Relaxed structures: C2/c Nb2O5(100) on I4122 CdAs2(110)

2 cells of Nb2O5(100) on 2 of CdAs2(110), with [010] along [001]; the film is strained by +2.0% and −3.4% in the plane and +0.5% along its normal. The learned potential PET-MAD placed the film on the substrate, for up to three pairs of terminations. DFT then relaxed up to 6 Å on each side of the interface, with the rest of the substrate held and the rest of the film rigid, and the same atoms of each slab alone.

The interface (32 As, 16 Cd, 24 Nb and 60 O atoms), relaxed in r2SCAN+rVV10:
132
Lattice="4.7008 0 0 0 11.3092 0 0 0 56" pbc="T T F"
Cd 0.021 11.258 7.391
As 0.635 4.64 8.73
As 4.064 6.673 8.726
As 1.862 1.122 8.858
As 2.836 10.188 8.872
Cd 3.63 2.998 9.905
Cd 1.07 8.304 9.913
As 0.577 1.075 10.934
As 1.734 4.602 10.899
As 2.966 6.702 10.9
As 4.131 10.235 10.944
Cd 2.35 0 12.679
Cd 0 5.655 12.679
As 4.113 1.071 14.434
As 2.938 4.583 14.434
As 1.763 6.726 14.434
As 0.588 10.238 14.434
Cd 1.175 2.827 15.506
Cd 3.526 8.482 15.506
As 2.938 1.071 16.577
As 4.113 4.583 16.577
As 0.588 6.726 16.577
As 1.763 10.238 16.577
Cd 0 0 18.333
Cd 2.35 5.655 18.333
As 1.763 1.071 20.089
As 0.588 4.583 20.089
As 4.113 6.726 20.089
As 2.938 10.238 20.089
Cd 3.526 2.827 21.16
Cd 1.175 8.482 21.16
As 0.588 1.071 22.232
As 1.763 4.583 22.232
As 2.938 6.726 22.232
As 4.113 10.238 22.232
Cd 2.36 0.025 24.014
Cd 4.69 5.625 23.99
As 2.904 4.563 25.723
As 1.784 6.744 25.665
As 4.076 1.079 25.832
As 0.606 10.268 25.758
Cd 3.443 8.618 26.832
Cd 1.269 2.66 26.892
As 4.228 4.612 27.8
As 0.578 6.809 27.777
As 2.989 0.992 28.038
As 1.671 10.27 27.957
Cd 2.272 5.383 29.291
O 1.048 1.018 30.943
O 1.473 3.902 30.875
O 1.193 6.609 30.959
O 1.429 9.486 30.999
Nb 2.238 2.233 31.731
O 3.525 6.362 31.807
Nb 2.247 7.969 31.801
Nb 0.158 10.747 31.795
O 3.417 0.703 31.899
O 3.798 3.486 31.87
Nb 0.149 5.043 31.852
O 3.772 9.168 31.914
O 1.644 2.406 33.495
O 0.791 10.881 33.543
O 0.818 5.192 33.591
O 1.62 8.031 33.553
O 3.801 1.44 34.871
O 3.31 4.263 34.874
O 3.804 7.092 34.87
O 3.307 9.921 34.873
Nb 2.337 2.793 35.275
Nb 0.065 5.624 35.315
Nb 2.346 8.451 35.303
Nb 0.065 11.279 35.298
O 1.53 0.915 36.125
O 0.882 3.733 36.13
O 1.533 6.572 36.138
O 0.878 9.395 36.13
O 3.223 2.647 37.193
O 3.886 5.473 37.195
O 3.223 8.302 37.193
O 3.886 11.127 37.195
Nb 2.429 0.745 38.046
Nb 4.678 3.572 38.047
Nb 2.429 6.4 38.046
Nb 4.678 9.226 38.047
O 0.955 2.118 38.442
O 1.453 4.944 38.439
O 0.955 7.772 38.442
O 1.453 10.598 38.439
O 3.133 1.211 39.766
O 3.975 4.041 39.767
O 3.133 6.866 39.766
O 3.975 9.696 39.767
O 0.956 0.315 41.092
O 1.45 3.141 41.092
O 0.956 5.97 41.092
O 1.45 8.796 41.092
Nb 2.43 1.689 41.483
Nb 4.677 4.517 41.483
Nb 2.43 7.344 41.483
Nb 4.677 10.172 41.483
O 3.884 2.621 42.34
O 3.223 5.445 42.339
O 3.884 8.275 42.34
O 3.223 11.1 42.339
O 1.535 1.509 43.393
O 0.873 4.338 43.391
O 1.535 7.164 43.393
O 0.873 9.993 43.391
Nb 0.07 2.443 44.24
Nb 2.339 5.269 44.239
Nb 0.07 8.098 44.24
Nb 2.339 10.924 44.239
O 3.802 0.984 44.65
O 3.305 3.81 44.654
O 3.802 6.638 44.65
O 3.305 9.464 44.654
O 1.611 0.026 45.967
O 0.79 2.852 45.972
O 1.611 5.68 45.967
O 0.79 8.507 45.972
Nb 2.218 0.147 47.745
O 3.433 1.572 47.673
Nb 0.177 2.974 47.749
O 3.658 4.397 47.669
Nb 2.218 5.801 47.745
O 3.433 7.227 47.673
Nb 0.177 8.629 47.749
O 3.658 10.052 47.669
O 1.031 1.319 48.594
O 1.359 4.148 48.6
O 1.031 6.974 48.594
O 1.359 9.802 48.6

The strained slab of C2/c Nb2O5(100) alone (24 Nb and 60 O atoms), relaxed in r2SCAN+rVV10:
84
Lattice="4.7008 0 0 0 11.3092 0 0 0 30.72" pbc="T T F"
O 1.024 1.11 6.536
O 1.386 3.937 6.537
O 1.025 6.764 6.536
O 1.386 9.592 6.537
Nb 2.227 2.252 7.377
Nb 0.183 5.079 7.378
Nb 2.227 7.906 7.377
Nb 0.183 10.734 7.378
O 3.436 0.829 7.481
O 3.677 3.656 7.482
O 3.435 6.483 7.482
O 3.677 9.311 7.482
O 1.604 2.382 9.159
O 0.806 5.21 9.16
O 1.604 8.037 9.159
O 0.806 10.864 9.16
O 3.799 1.43 10.473
O 3.313 4.257 10.473
O 3.799 7.085 10.473
O 3.313 9.912 10.473
Nb 2.337 2.792 10.877
Nb 0.074 5.619 10.878
Nb 2.337 8.446 10.877
Nb 0.074 11.273 10.878
O 1.528 0.91 11.733
O 0.883 3.736 11.732
O 1.528 6.565 11.733
O 0.883 9.391 11.732
O 3.226 2.635 12.788
O 3.888 5.461 12.79
O 3.226 8.29 12.788
O 3.888 11.116 12.79
Nb 2.431 0.734 13.642
Nb 4.681 3.56 13.643
Nb 2.431 6.388 13.642
Nb 4.681 9.215 13.643
O 0.957 2.106 14.037
O 1.456 4.932 14.034
O 0.957 7.761 14.037
O 1.456 10.587 14.034
O 3.136 1.2 15.362
O 3.978 4.03 15.363
O 3.136 6.855 15.362
O 3.978 9.684 15.363
O 0.959 0.304 16.688
O 1.453 3.13 16.687
O 0.959 5.958 16.688
O 1.453 8.784 16.687
Nb 2.433 1.678 17.079
Nb 4.68 4.506 17.079
Nb 2.433 7.332 17.079
Nb 4.68 10.161 17.079
O 3.887 2.609 17.935
O 3.225 5.434 17.934
O 3.887 8.264 17.935
O 3.225 11.088 17.934
O 1.538 1.498 18.989
O 0.876 4.327 18.986
O 1.538 7.152 18.989
O 0.876 9.981 18.986
Nb 0.073 2.431 19.835
Nb 2.341 5.257 19.834
Nb 0.073 8.086 19.835
Nb 2.341 10.912 19.834
O 3.805 0.972 20.245
O 3.308 3.798 20.249
O 3.805 6.627 20.245
O 3.308 9.453 20.249
O 1.614 0.014 21.562
O 0.792 2.841 21.567
O 1.614 5.669 21.562
O 0.792 8.495 21.567
Nb 2.221 0.135 23.341
O 3.436 1.561 23.268
Nb 0.18 2.963 23.345
O 3.661 4.386 23.265
Nb 2.221 5.79 23.341
O 3.436 7.215 23.268
Nb 0.18 8.617 23.345
O 3.661 10.041 23.265
O 1.034 1.308 24.19
O 1.362 4.136 24.195
O 1.034 6.962 24.19
O 1.362 9.791 24.195
